Relaxed structures: F-43m BN(110) on Pm-3m LaAlO3(110)

2 cells of BN(110) on 1 of LaAlO3(110), with [001] along [001]; the film is strained by +4.5% and +4.5% in the plane and −0.8% along its normal. The learned potential PET-MAD placed the film on the substrate, for up to three pairs of terminations. DFT then relaxed up to 6 Å on each side of the interface, with the rest of the substrate held and the rest of the film rigid, and the same atoms of each slab alone.

The strained slab of F-43m BN(110) alone (22 B and 22 N atoms), relaxed in r2SCAN+rVV10:
44
Lattice="3.7748 0 0 0 5.3384 0 0 0 25.6" pbc="T T F"
N 0.529 2.611 6.527
N 0.529 5.28 6.527
B 1.187 1.276 6.717
B 1.187 3.946 6.717
N 2.353 1.276 7.691
B 3.262 2.611 7.675
N 2.353 3.946 7.691
B 3.262 5.28 7.675
B 1.373 1.276 9.023
N 0.429 2.611 9.016
B 1.373 3.946 9.023
N 0.429 5.28 9.015
N 2.323 1.276 10.268
B 3.272 2.611 10.268
N 2.323 3.946 10.268
B 3.272 5.28 10.268
B 1.385 1.277 11.534
N 0.436 2.611 11.534
B 1.385 3.946 11.534
N 0.436 5.28 11.534
N 2.323 1.276 12.8
B 3.272 2.611 12.8
N 2.323 3.946 12.8
B 3.272 5.28 12.8
B 1.385 1.277 14.066
N 0.436 2.611 14.066
B 1.385 3.946 14.066
N 0.436 5.28 14.066
N 2.323 1.276 15.332
B 3.272 2.611 15.332
N 2.323 3.946 15.332
B 3.272 5.28 15.332
B 1.375 1.278 16.574
N 0.432 2.612 16.585
B 1.375 3.947 16.574
N 0.432 5.281 16.585
N 2.357 1.277 17.91
B 3.267 2.612 17.919
N 2.357 3.947 17.91
B 3.267 5.281 17.919
B 1.183 1.278 18.872
B 1.183 3.947 18.872
N 0.53 2.613 19.07
N 0.53 5.282 19.07
